Relaxed point defects in OAl2C7Si6 (Pmc21)

Each is one defect in a periodic cell, named by the atoms that it adds and removes. Nearby atoms may have rearranged, and its site needn't be the most stable one. Unless it was free, the lattice is the bulk crystal's, which may come from another functional.

O in place of one Si atom (Al24C84O13Si71, charge -5, atomic moments summing to 0.5 μB), loosely relaxed in r2SCAN:
192
Lattice="0 0 -10.1225 9.3305 0 -5.0613 0 -21.3961 0" pbc="T T T"
Al 7.731 -1.894 -13.439
Al 6.321 -20.41 -13.316
Si 7.77 -12.457 -13.254
Si 6.217 -9.801 -13.278
Si 7.777 -7.142 -13.3
Si 6.213 -4.505 -13.322
Si 7.843 -17.771 -13.204
Si 6.235 -15.135 -13.225
O 9.194 -1.063 -12.91
O 6.212 -0.864 -12.79
C 4.787 -19.552 -12.657
C 7.943 -19.629 -12.723
C 7.776 -8.921 -12.661
C 6.213 -6.29 -12.683
C 7.752 -3.683 -12.683
C 6.213 -16.901 -12.59
C 4.669 -14.229 -12.607
C 7.768 -14.191 -12.618
C 6.214 -11.559 -12.637
C 9.197 -16.808 -12.536
Al 6.264 -0.918 -10.853
Al 4.698 -19.508 -10.759
Al 7.797 -19.498 -10.783
Si 1.555 -8.909 -10.755
Si 4.665 -8.908 -10.756
Si 7.777 -8.911 -10.757
Si 3.112 -6.239 -10.774
Si 6.229 -6.243 -10.779
Si 1.555 -3.572 -10.794
Si 4.685 -3.588 -10.816
Si 7.797 -3.539 -10.808
Al 3.151 -0.954 -10.803
Si 3.118 -16.899 -10.652
Si 6.225 -16.88 -10.689
Si 1.555 -14.248 -10.693
Si 4.662 -14.239 -10.702
Si 7.782 -14.238 -10.719
Si 3.109 -11.577 -10.73
Si 6.22 -11.573 -10.734
Al 1.556 -19.673 -10.612
O 3.266 -20.585 -10.38
C 1.555 -17.781 -10.277
C 1.555 -1.804 -10.288
C 4.729 -1.836 -10.298
C 7.855 -1.745 -10.302
O 6.218 -20.53 -10.166
C 3.117 -4.476 -10.158
C 6.238 -4.478 -10.164
C -0.001 -15.088 -10.061
C 3.112 -15.089 -10.061
C 6.221 -15.081 -10.072
C 1.555 -12.439 -10.093
C 4.665 -12.433 -10.098
C 7.773 -12.435 -10.096
C 0.001 -9.786 -10.121
C 3.11 -9.786 -10.121
C 6.221 -9.785 -10.121
C 1.556 -7.134 -10.143
C 4.669 -7.133 -10.143
C 7.779 -7.14 -10.144
C 4.683 -17.72 -10.024
C 7.769 -17.713 -10.037
O 9.101 -20.454 -9.932
Al 4.711 -1.893 -8.378
Al 7.799 -1.826 -8.375
Al 6.121 -20.407 -8.254
Si 6.228 -4.504 -8.261
Al 1.556 -1.738 -8.328
Al 0.324 -20.4 -8.178
Al 2.787 -20.401 -8.177
Si 7.754 -17.782 -8.165
Si 6.205 -15.135 -8.164
Si 9.327 -15.138 -8.168
Si 1.555 -12.478 -8.186
Si 4.67 -12.458 -8.192
Si 7.774 -12.472 -8.193
Si 0.002 -9.805 -8.216
Si 3.109 -9.805 -8.216
Si 6.223 -9.802 -8.217
Si 1.555 -7.14 -8.237
Si 4.665 -7.142 -8.239
Si 7.781 -7.149 -8.239
Si 0.006 -4.472 -8.249
Si 3.105 -4.473 -8.249
Al 9.23 -20.416 -8.119
Si 4.598 -17.77 -8.141
Si 0.002 -15.168 -8.145
Si 3.108 -15.17 -8.144
O 3.249 -1.061 -7.848
C 4.497 -19.63 -7.659
O 6.231 -0.862 -7.729
O 9.301 -0.874 -7.676
C 7.655 -19.55 -7.597
C 4.673 -14.191 -7.556
C 0.001 -11.565 -7.574
C 3.109 -11.565 -7.574
C 6.226 -11.56 -7.576
C 1.555 -8.918 -7.598
C 4.665 -8.921 -7.6
C 7.781 -8.924 -7.599
C 0.001 -6.275 -7.62
C 3.11 -6.275 -7.62
C 6.228 -6.29 -7.622
C 4.69 -3.683 -7.622
C 1.556 -3.624 -7.622
C 7.777 -3.65 -7.637
C 6.227 -16.901 -7.529
C 9.31 -16.893 -7.511
C 3.247 -16.807 -7.472
C 1.554 -14.222 -7.543
C 7.772 -14.229 -7.546
O 1.552 -19.401 -7.044
C 1.554 -20.954 -6.68
Al 0.12 -0.741 -5.877
Al 2.99 -0.739 -5.876
Si 7.756 -3.588 -5.754
Al 6.177 -0.918 -5.792
Al 4.645 -19.5 -5.72
Al 7.744 -19.508 -5.698
Si 0.009 -16.885 -5.674
Si 3.102 -16.884 -5.676
Si 4.659 -14.237 -5.657
Si 0 -11.577 -5.67
Si 3.11 -11.576 -5.67
Si 6.221 -11.573 -5.672
Si 1.555 -8.909 -5.694
Si 4.664 -8.911 -5.696
Si 7.776 -8.909 -5.694
Si 0 -6.238 -5.716
Si 3.11 -6.238 -5.716
Si 6.213 -6.243 -5.718
Si 1.555 -3.549 -5.729
Si 4.644 -3.539 -5.747
Al 9.289 -0.953 -5.742
Si 6.215 -16.88 -5.628
Si 9.324 -16.899 -5.591
Si 1.554 -14.243 -5.645
Si 7.78 -14.239 -5.641
O 9.176 -20.585 -5.317
Al 1.554 -19.581 -5.22
C 1.555 -1.827 -5.157
C 7.712 -1.836 -5.237
C 4.587 -1.744 -5.241
O 6.224 -20.529 -5.104
C 0 -9.788 -5.06
C 3.11 -9.788 -5.06
C 6.22 -9.784 -5.06
C 1.555 -7.135 -5.082
C 4.662 -7.139 -5.083
C 7.773 -7.133 -5.082
C 0.001 -4.48 -5.1
C 3.11 -4.48 -5.1
C 6.203 -4.478 -5.102
C 9.324 -4.476 -5.096
C 4.671 -17.713 -4.976
C 7.759 -17.719 -4.963
C 0 -15.079 -4.998
C 3.109 -15.079 -4.998
C 6.22 -15.081 -5.011
C 1.555 -12.437 -5.033
C 4.667 -12.434 -5.035
C 7.776 -12.433 -5.037
O 3.341 -20.456 -4.869
C 1.552 -17.669 -4.913
Al 1.555 -1.825 -3.263
Al 4.643 -1.826 -3.313
Si 0.002 -9.811 -3.155
Si 3.109 -9.811 -3.156
Si 1.555 -7.144 -3.178
Si 4.66 -7.149 -3.178
Si 0.006 -4.486 -3.203
Si 3.105 -4.486 -3.203
Al 3.211 -20.417 -3.056
Si 1.553 -17.763 -3.055
Si 4.686 -17.783 -3.102
Si 3.114 -15.138 -3.107
Si 1.555 -12.479 -3.131
Si 4.667 -12.472 -3.132
C 1.555 -19.617 -2.611
C 0.002 -6.277 -2.557
C 3.109 -6.277 -2.557
C 4.664 -3.65 -2.576
O 3.14 -0.875 -2.615
C 1.556 -14.235 -2.476
C 0.002 -11.577 -2.512
C 3.108 -11.577 -2.512
C 1.555 -8.925 -2.537
C 4.66 -8.923 -2.537
C 1.556 -3.653 -2.549
C 3.13 -16.894 -2.448
Si -0.001 -6.239 -0.652
Si 0.001 -11.577 -0.607

C in place of one Al atom (Al23C85O12Si72, charge +1), relaxed in r2SCAN:
192
Lattice="0 0 -10.1225 9.3305 0 -5.0613 0 -21.3961 0" pbc="T T T"
Al 6.342 -20.498 -13.367
Si 7.796 -17.666 -13.326
Si 6.223 -15.111 -13.28
Si 7.774 -12.455 -13.266
Si 6.219 -9.812 -13.257
Al 7.846 -1.889 -13.326
Si 7.774 -7.165 -13.248
Si 6.223 -4.522 -13.239
C 8.023 -19.629 -12.707
O 6.281 -0.841 -12.712
C 6.231 -16.923 -12.644
C 4.668 -14.257 -12.643
C 7.773 -14.242 -12.643
C 6.219 -11.594 -12.634
C 4.665 -8.944 -12.626
C 7.774 -8.944 -12.626
C 6.218 -6.296 -12.618
C 4.669 -3.653 -12.598
C 7.768 -3.678 -12.596
Al 1.509 -19.554 -10.896
Al 4.66 -19.546 -10.83
Al 3.094 -0.975 -10.797
Al 6.233 -0.982 -10.801
Si 3.122 -16.886 -10.75
Si 6.219 -16.877 -10.74
Si 1.559 -14.228 -10.745
Si 4.666 -14.228 -10.74
Si 7.773 -14.221 -10.737
Si 3.111 -11.577 -10.732
Si 6.22 -11.575 -10.731
Si 1.556 -8.925 -10.724
Si 4.665 -8.924 -10.724
Si 7.775 -8.924 -10.724
Si 3.111 -6.268 -10.716
Si 6.218 -6.27 -10.716
Si 1.55 -3.608 -10.717
Si 4.662 -3.607 -10.72
Si 7.772 -3.613 -10.718
Al 7.793 -19.566 -10.618
O 3.055 -20.519 -10.202
O 6.217 -20.533 -10.22
C 1.548 -1.804 -10.189
C 4.662 -1.781 -10.194
C 7.77 -1.805 -10.163
C 1.559 -17.767 -10.111
C 4.67 -17.753 -10.109
C 7.781 -17.718 -10.123
C 0 -15.112 -10.12
C 3.11 -15.117 -10.118
C 6.219 -15.112 -10.117
C 1.556 -12.463 -10.108
C 4.665 -12.463 -10.107
C 7.775 -12.459 -10.106
C 0 -9.807 -10.099
C 3.111 -9.808 -10.099
C 6.22 -9.808 -10.098
C 1.556 -7.151 -10.09
C 4.664 -7.151 -10.089
C 7.774 -7.15 -10.089
C 0 -4.492 -10.076
C 3.11 -4.485 -10.08
C 6.215 -4.486 -10.079
Al 2.989 -20.499 -8.305
Al 6.146 -20.479 -8.271
Si 1.534 -17.666 -8.262
Al 1.485 -1.889 -8.265
Al 4.645 -1.876 -8.276
Al 7.783 -1.885 -8.255
Si 4.649 -17.808 -8.233
Si 7.764 -17.787 -8.239
Si 0.001 -15.075 -8.222
Si 3.107 -15.111 -8.219
Si 6.216 -15.13 -8.213
Si 1.558 -12.454 -8.205
Si 4.664 -12.464 -8.205
Si 7.775 -12.467 -8.204
Si 0 -9.81 -8.196
Si 3.112 -9.811 -8.196
Si 6.22 -9.814 -8.196
Si 1.557 -7.165 -8.187
Si 4.666 -7.165 -8.186
Si 7.775 -7.163 -8.187
Si 0.001 -4.527 -8.173
Si 3.108 -4.521 -8.178
Si 6.221 -4.516 -8.178
C 7.73 -19.597 -7.778
C 0 -19.787 -7.731
C 4.548 -19.619 -7.7
C 1.309 -19.629 -7.644
C -0.001 -16.865 -7.588
C 3.101 -16.923 -7.582
C 6.206 -16.926 -7.589
C 4.664 -14.257 -7.582
C 7.773 -14.258 -7.584
C 1.559 -14.24 -7.581
C 0 -11.593 -7.572
C 3.112 -11.593 -7.573
C 6.22 -11.599 -7.573
C 1.556 -8.944 -7.565
C 4.667 -8.944 -7.565
C 7.775 -8.944 -7.565
C 0 -6.301 -7.555
C 3.114 -6.296 -7.557
C 6.219 -6.292 -7.557
O 0 -1.061 -7.576
O 6.2 -0.854 -7.646
O 3.052 -0.841 -7.65
C 1.564 -3.677 -7.535
C 4.662 -3.653 -7.537
C 7.775 -3.667 -7.532
Al 7.823 -19.554 -5.836
Al 4.671 -19.546 -5.767
Al 0.001 -1.022 -5.765
Si 0.001 -16.855 -5.68
Si 3.112 -16.878 -5.678
Si 6.209 -16.886 -5.689
Si 1.559 -14.221 -5.676
Si 4.665 -14.228 -5.678
Si 7.772 -14.228 -5.684
Si 0 -11.574 -5.669
Si 3.111 -11.575 -5.67
Si 6.22 -11.577 -5.671
Si 1.556 -8.924 -5.663
Si 4.666 -8.924 -5.663
Si 7.775 -8.925 -5.663
Si 0 -6.271 -5.653
Si 3.114 -6.269 -5.655
Si 6.22 -6.268 -5.654
Si 1.559 -3.613 -5.657
Si 4.669 -3.607 -5.659
Si 7.78 -3.608 -5.655
Al 3.098 -0.982 -5.739
Al 6.238 -0.975 -5.736
Al 1.538 -19.567 -5.558
O 3.114 -20.532 -5.158
O 0.001 -20.556 -5.101
O 6.278 -20.518 -5.142
C 7.772 -17.766 -5.051
C 1.55 -17.719 -5.06
C 0.001 -15.1 -5.053
C 3.112 -15.112 -5.055
C 6.221 -15.117 -5.057
C 1.562 -1.806 -5.101
C 4.669 -1.781 -5.133
C 7.783 -1.804 -5.128
C 4.662 -17.752 -5.048
C 1.557 -12.458 -5.045
C 4.666 -12.463 -5.046
C 7.775 -12.463 -5.046
C 0 -9.806 -5.036
C 3.111 -9.807 -5.037
C 6.221 -9.808 -5.037
C 1.558 -7.15 -5.029
C 4.667 -7.151 -5.028
C 7.775 -7.151 -5.029
C 0 -4.489 -5.017
C 3.116 -4.485 -5.018
C 6.22 -4.485 -5.019
Al 0.001 -20.503 -3.159
Al 3.184 -20.48 -3.21
Si 1.568 -17.788 -3.176
Si 4.682 -17.807 -3.172
Si 3.115 -15.13 -3.152
Al 1.549 -1.885 -3.193
Al 4.687 -1.876 -3.216
Si 0 -15.124 -3.149
Si 1.556 -12.466 -3.143
Si 4.666 -12.464 -3.144
Si 0 -9.813 -3.134
Si 3.111 -9.813 -3.135
Si 1.556 -7.162 -3.126
Si 4.666 -7.165 -3.125
Si 0 -4.52 -3.116
Si 3.111 -4.516 -3.117
C 1.602 -19.597 -2.714
C 4.782 -19.618 -2.641
O 0.001 -0.881 -2.591
O 3.133 -0.854 -2.584
C 0 -16.926 -2.53
C 3.125 -16.926 -2.527
C 1.558 -14.258 -2.523
C 0 -11.598 -2.512
C 3.111 -11.598 -2.512
C 1.556 -8.943 -2.504
C 0 -6.295 -2.495
C 3.113 -6.292 -2.496
C 1.557 -3.667 -2.471
Si 0.001 -16.883 -0.63
Si 0 -11.577 -0.609
Si 0 -6.27 -0.592
Al 0 -0.913 -0.623
O 0 -20.501 -0.374

Al in place of one O atom (Al25C84O11Si72, charge +1), loosely relaxed in r2SCAN:
192
Lattice="0 0 -10.1225 9.3305 0 -5.0613 0 -21.3961 0" pbc="T T T"
C 9.308 -15.069 -15.159
C 9.321 -9.811 -15.146
Si 6.184 -15.113 -13.286
Si 9.316 -15.104 -13.256
Si 7.756 -12.467 -13.255
Al 7.792 -1.888 -13.327
Al 6.13 -20.514 -13.215
Si 7.753 -17.721 -13.237
Si 6.21 -9.82 -13.244
Si 9.32 -9.817 -13.244
Si 7.774 -7.171 -13.233
Si 6.228 -4.523 -13.22
C 7.809 -19.638 -12.894
C 6.16 -16.9 -12.665
O 6.21 -0.891 -12.679
C 7.749 -14.257 -12.637
C 6.201 -11.602 -12.624
C 9.312 -11.598 -12.623
C 4.657 -8.954 -12.612
C 7.766 -8.949 -12.612
C 6.221 -6.299 -12.602
C 4.666 -3.673 -12.577
C 7.782 -3.662 -12.575
Al 4.639 -19.533 -10.818
Si 6.146 -16.831 -10.793
Si 9.325 -16.846 -10.77
Al 3.138 -0.991 -10.755
Al 6.221 -1.002 -10.776
Si 3.074 -16.911 -10.733
Si 1.539 -14.22 -10.728
Si 4.627 -14.222 -10.733
Si 7.746 -14.229 -10.732
Si 3.091 -11.573 -10.72
Si 6.201 -11.583 -10.721
Si 9.313 -11.58 -10.721
Si 1.545 -8.93 -10.71
Si 4.66 -8.933 -10.709
Si 7.768 -8.934 -10.71
Si 3.115 -6.291 -10.698
Si 6.225 -6.281 -10.699
Si 1.57 -3.655 -10.713
Si 4.672 -3.633 -10.694
Si 7.784 -3.617 -10.694
Al 7.799 -19.556 -10.627
Al 1.493 -19.759 -10.527
O 6.147 -20.573 -10.299
C 7.727 -17.624 -10.28
C 1.588 -1.869 -10.211
C 4.684 -1.838 -10.151
C 7.796 -1.793 -10.155
O 3.214 -20.576 -10.14
C 1.504 -17.787 -10.1
C 4.641 -17.745 -10.092
C 3.074 -15.127 -10.108
C 6.177 -15.088 -10.114
C 9.314 -15.105 -10.093
C 1.539 -12.457 -10.096
C 4.638 -12.458 -10.097
C 7.758 -12.464 -10.098
C 3.1 -9.807 -10.085
C 6.212 -9.816 -10.085
C 9.322 -9.812 -10.085
C 1.553 -7.159 -10.074
C 4.671 -7.163 -10.073
C 7.776 -7.162 -10.075
C 0.008 -4.498 -10.059
C 3.123 -4.519 -10.06
C 6.232 -4.501 -10.06
Si 7.642 -17.713 -8.461
C 7.851 -19.587 -8.374
Al 6.229 -20.49 -8.326
Al 1.6 -1.922 -8.297
Al 0.155 -20.584 -8.238
Al 3.183 -20.482 -8.235
Si 1.553 -17.793 -8.212
Si 4.641 -17.805 -8.213
Si 3.086 -15.126 -8.203
Si 6.176 -15.109 -8.216
Si 9.297 -15.132 -8.196
Si 1.539 -12.461 -8.192
Si 4.642 -12.462 -8.195
Si 7.759 -12.471 -8.198
Si 3.1 -9.814 -8.183
Si 6.211 -9.822 -8.183
Si 9.32 -9.821 -8.183
Si 1.554 -7.172 -8.172
Si 4.668 -7.175 -8.17
Si 7.774 -7.177 -8.172
Si 0.009 -4.526 -8.158
Si 3.122 -4.539 -8.16
Si 6.231 -4.53 -8.158
Al 4.691 -1.896 -8.236
Al 7.799 -1.89 -8.228
C 1.638 -19.568 -7.684
C 4.731 -19.604 -7.638
C 9.263 -17.003 -7.554
C 0.009 -16.895 -7.588
C 3.095 -16.91 -7.577
C 6.19 -16.908 -7.607
C 7.747 -14.265 -7.575
C 1.537 -14.244 -7.567
C 4.633 -14.244 -7.574
C 3.092 -11.592 -7.56
C 6.204 -11.605 -7.562
C 9.311 -11.603 -7.56
C 7.766 -8.953 -7.551
C 1.545 -8.947 -7.55
O 0.052 -0.95 -7.609
O 3.125 -0.874 -7.624
O 6.253 -0.851 -7.628
C 4.659 -8.951 -7.55
C 0 -6.3 -7.54
C 3.113 -6.309 -7.539
C 6.223 -6.302 -7.54
C 9.328 -6.309 -7.541
C 1.572 -3.677 -7.511
C 4.676 -3.677 -7.516
C 7.786 -3.672 -7.516
Al 8.945 -18.969 -6.894
Al 1.619 -19.535 -5.795
Al 0.049 -1.069 -5.761
Al 4.687 -19.54 -5.719
Si 3.087 -16.882 -5.678
Si 6.178 -16.858 -5.687
Si 1.537 -14.22 -5.663
Si 4.631 -14.216 -5.674
Si 7.739 -14.216 -5.673
Si 3.092 -11.571 -5.658
Si 6.201 -11.578 -5.659
Si 9.313 -11.578 -5.658
Al 3.125 -0.973 -5.698
Al 6.247 -0.929 -5.703
Si 9.298 -16.822 -5.58
Si 1.546 -8.929 -5.648
Si 4.662 -8.928 -5.648
Si 7.766 -8.931 -5.649
Si 0.001 -6.28 -5.639
Si 3.118 -6.282 -5.638
Si 6.229 -6.269 -5.637
Si 9.328 -6.279 -5.637
Si 1.578 -3.632 -5.628
Si 4.682 -3.617 -5.642
Si 7.808 -3.59 -5.643
O 0.141 -20.624 -5.316
O 3.097 -20.534 -5.091
C 6.181 -15.087 -5.063
C 1.593 -1.833 -5.066
C 4.695 -1.804 -5.123
C 7.824 -1.744 -5.113
O 6.138 -20.546 -5.029
C 1.52 -17.763 -5.025
C 4.635 -17.734 -5.044
C 7.711 -17.638 -5
C 3.082 -15.113 -5.044
C 1.538 -12.457 -5.033
C 4.641 -12.454 -5.035
C 7.755 -12.457 -5.036
C 3.101 -9.804 -5.024
C 6.212 -9.811 -5.024
C 1.557 -7.156 -5.013
C 4.673 -7.154 -5.011
C 7.775 -7.158 -5.012
C 0.008 -4.498 -5.003
C 3.132 -4.505 -5.001
C 6.244 -4.475 -4.999
Al 7.792 -19.606 -4.916
Al 0.059 -20.689 -3.468
Al 3.041 -20.47 -3.15
Si 1.567 -17.802 -3.165
Si 4.628 -17.794 -3.173
Al 4.66 -1.9 -3.205
Si 3.082 -15.129 -3.144
Si 1.53 -12.472 -3.133
Si 4.641 -12.466 -3.134
Si 3.097 -9.819 -3.122
Si 1.554 -7.176 -3.11
Si 4.667 -7.176 -3.109
Si 0.006 -4.539 -3.102
Si 3.121 -4.546 -3.101
Al 1.567 -1.925 -3.143
C 4.595 -19.577 -2.607
O 0.018 -0.902 -2.585
O 3.117 -0.867 -2.558
C 1.419 -19.651 -2.517
C 3.078 -16.922 -2.512
C 1.523 -14.272 -2.506
C 4.631 -14.251 -2.514
C 3.086 -11.603 -2.5
C 1.544 -8.952 -2.489
C 3.114 -6.314 -2.478
C 1.566 -3.712 -2.459
Al 0.086 -0.809 -0.545

Al in place of one O atom (Al25C84O11Si72, charge +3), loosely relaxed in r2SCAN:
192
Lattice="0 0 -10.1225 9.3305 0 -5.0613 0 -21.3961 0" pbc="T T T"
C 9.329 -15.121 -15.169
Al 6.231 -20.513 -13.367
Si 7.777 -17.807 -13.288
Al 7.784 -1.9 -13.324
Si 6.232 -15.094 -13.223
Si 7.787 -12.457 -13.249
Si 6.229 -9.815 -13.242
Si 7.782 -7.174 -13.235
Si 6.225 -4.534 -13.226
C 7.794 -19.625 -12.807
O 6.224 -0.875 -12.713
C 6.233 -16.924 -12.646
C 4.673 -14.255 -12.621
C 7.792 -14.255 -12.623
C 6.23 -11.601 -12.619
C 4.674 -8.948 -12.611
C 7.784 -8.949 -12.611
C 6.227 -6.3 -12.605
C 4.669 -3.67 -12.585
C 7.781 -3.669 -12.586
Al 4.688 -19.553 -10.895
Al 7.79 -19.565 -10.869
Al 1.649 -19.544 -10.768
Si 3.119 -16.878 -10.753
Al 3.123 -0.98 -10.775
Al 6.221 -1.012 -10.821
Al 9.325 -0.994 -10.776
Si 6.235 -16.887 -10.74
Si 1.565 -14.227 -10.733
Si 4.671 -14.225 -10.723
Si 7.795 -14.227 -10.725
Si 3.118 -11.579 -10.717
Si 6.23 -11.579 -10.717
Si 1.564 -8.929 -10.71
Si 4.672 -8.933 -10.71
Si 7.782 -8.936 -10.71
Si 3.115 -6.282 -10.703
Si 6.225 -6.287 -10.703
Si 1.556 -3.628 -10.709
Si 4.67 -3.632 -10.71
Si 7.777 -3.636 -10.711
O 3.201 -20.524 -10.163
O 6.23 -20.535 -10.229
O 9.297 -20.533 -10.173
C 1.56 -1.779 -10.165
C 4.672 -1.806 -10.178
C 7.769 -1.808 -10.182
C 4.675 -17.78 -10.116
C 7.799 -17.778 -10.128
C 1.557 -17.738 -10.096
C 3.119 -15.123 -10.109
C 6.234 -15.132 -10.1
C 1.563 -12.469 -10.093
C 4.675 -12.469 -10.089
C 7.786 -12.47 -10.091
C 0.011 -9.807 -10.083
C 3.117 -9.813 -10.083
C 6.227 -9.814 -10.082
C 1.561 -7.153 -10.075
C 4.669 -7.156 -10.075
C 7.78 -7.161 -10.075
C 0.003 -4.486 -10.067
C 3.113 -4.486 -10.066
C 6.223 -4.497 -10.067
Al 6.231 -20.591 -8.354
Si 4.591 -17.76 -8.268
Si 7.893 -17.751 -8.293
Al 1.561 -1.896 -8.252
Al 4.665 -1.923 -8.27
Al 7.779 -1.928 -8.278
Al 0.056 -20.522 -8.248
Al 3.188 -20.472 -8.228
Al 9.312 -20.488 -8.232
Si 1.552 -17.797 -8.224
Si 0.009 -15.123 -8.204
Si 3.111 -15.111 -8.209
Si 6.234 -15.1 -8.206
Si 1.563 -12.462 -8.192
Si 4.675 -12.459 -8.191
Si 7.786 -12.458 -8.193
Si 0.009 -9.815 -8.181
Si 3.118 -9.816 -8.182
Si 6.228 -9.817 -8.181
Si 1.562 -7.174 -8.173
Si 4.67 -7.176 -8.173
Si 7.781 -7.178 -8.174
Si 0.005 -4.533 -8.166
Si 3.113 -4.538 -8.165
Si 6.223 -4.542 -8.167
C 1.605 -19.608 -7.696
O 6.226 -0.891 -7.651
O 9.318 -0.876 -7.662
C 7.741 -19.604 -7.595
C 0.001 -16.93 -7.597
C 3.098 -16.91 -7.583
C 6.239 -16.942 -7.561
C 1.562 -14.258 -7.574
C 4.678 -14.266 -7.566
C 7.789 -14.263 -7.569
C 0.01 -11.6 -7.558
C 3.119 -11.603 -7.558
C 6.23 -11.603 -7.556
O 0.01 -0.88 -7.622
O 3.137 -0.856 -7.636
C 4.757 -19.589 -7.536
C 4.673 -8.951 -7.549
C 7.784 -8.951 -7.55
C 1.563 -8.949 -7.55
C 0.006 -6.3 -7.544
C 3.116 -6.302 -7.543
C 6.226 -6.305 -7.543
C 1.562 -3.67 -7.524
C 4.669 -3.679 -7.521
C 7.78 -3.681 -7.523
Al 6.303 -18.699 -6.662
Al 1.498 -19.56 -5.763
Si 0.027 -16.882 -5.694
Si 3.114 -16.881 -5.69
Si 1.566 -14.227 -5.673
Si 4.655 -14.194 -5.666
Si 7.807 -14.189 -5.668
Si 0.011 -11.58 -5.657
Si 3.115 -11.57 -5.656
Si 6.23 -11.571 -5.655
Si 7.78 -3.632 -5.653
Al 3.087 -1.029 -5.734
Al 6.211 -0.966 -5.737
Si 6.227 -16.709 -5.562
Si 1.562 -8.931 -5.649
Si 4.673 -8.93 -5.648
Si 7.784 -8.93 -5.648
Si 0.003 -6.288 -5.642
Si 3.116 -6.284 -5.641
Si 6.227 -6.282 -5.642
Si 1.551 -3.641 -5.648
Si 4.666 -3.627 -5.647
Al 4.477 -19.665 -5.48
Al 8.205 -19.708 -5.525
O 2.98 -20.593 -5.088
O 6.182 -20.541 -5.142
C 4.724 -17.758 -5.075
C 7.742 -17.788 -5.093
C 1.54 -1.827 -5.117
C 4.662 -1.794 -5.12
C 7.765 -1.784 -5.116
C 1.578 -17.774 -5.038
C 0.016 -15.126 -5.049
C 3.129 -15.125 -5.046
C 6.235 -15.022 -5.005
C 1.567 -12.47 -5.032
C 4.668 -12.451 -5.029
C 7.793 -12.448 -5.03
C 0.008 -9.814 -5.022
C 3.116 -9.807 -5.022
C 6.228 -9.808 -5.021
C 1.56 -7.156 -5.015
C 4.672 -7.153 -5.013
C 7.782 -7.153 -5.014
C -0.001 -4.501 -5.006
C 3.112 -4.493 -5.005
C 6.224 -4.484 -5.004
Al 3.049 -20.526 -3.155
Si 1.584 -17.806 -3.15
Si 4.686 -17.796 -3.161
Si 0.026 -15.107 -3.15
Al 1.556 -1.916 -3.21
Al 4.664 -1.907 -3.209
Si 3.125 -15.122 -3.142
Si 1.569 -12.461 -3.13
Si 4.674 -12.458 -3.125
Si 0.009 -9.816 -3.121
Si 3.119 -9.814 -3.12
Si 1.562 -7.175 -3.113
Si 4.672 -7.173 -3.111
Si 0.004 -4.543 -3.106
Si 3.115 -4.536 -3.104
C 4.652 -19.628 -2.716
C 1.529 -19.608 -2.574
O 3.1 -0.884 -2.564
C 0.042 -16.906 -2.528
C 3.134 -16.927 -2.531
C 1.573 -14.256 -2.512
C 0.011 -11.603 -2.498
C 3.12 -11.599 -2.495
C 1.564 -8.949 -2.489
C 0.006 -6.305 -2.481
C 3.116 -6.3 -2.481
C 1.556 -3.673 -2.458
Al 0 -1.01 -0.698
Si 0.016 -16.874 -0.634
Si 0.014 -11.568 -0.596
Si 0.006 -6.283 -0.581
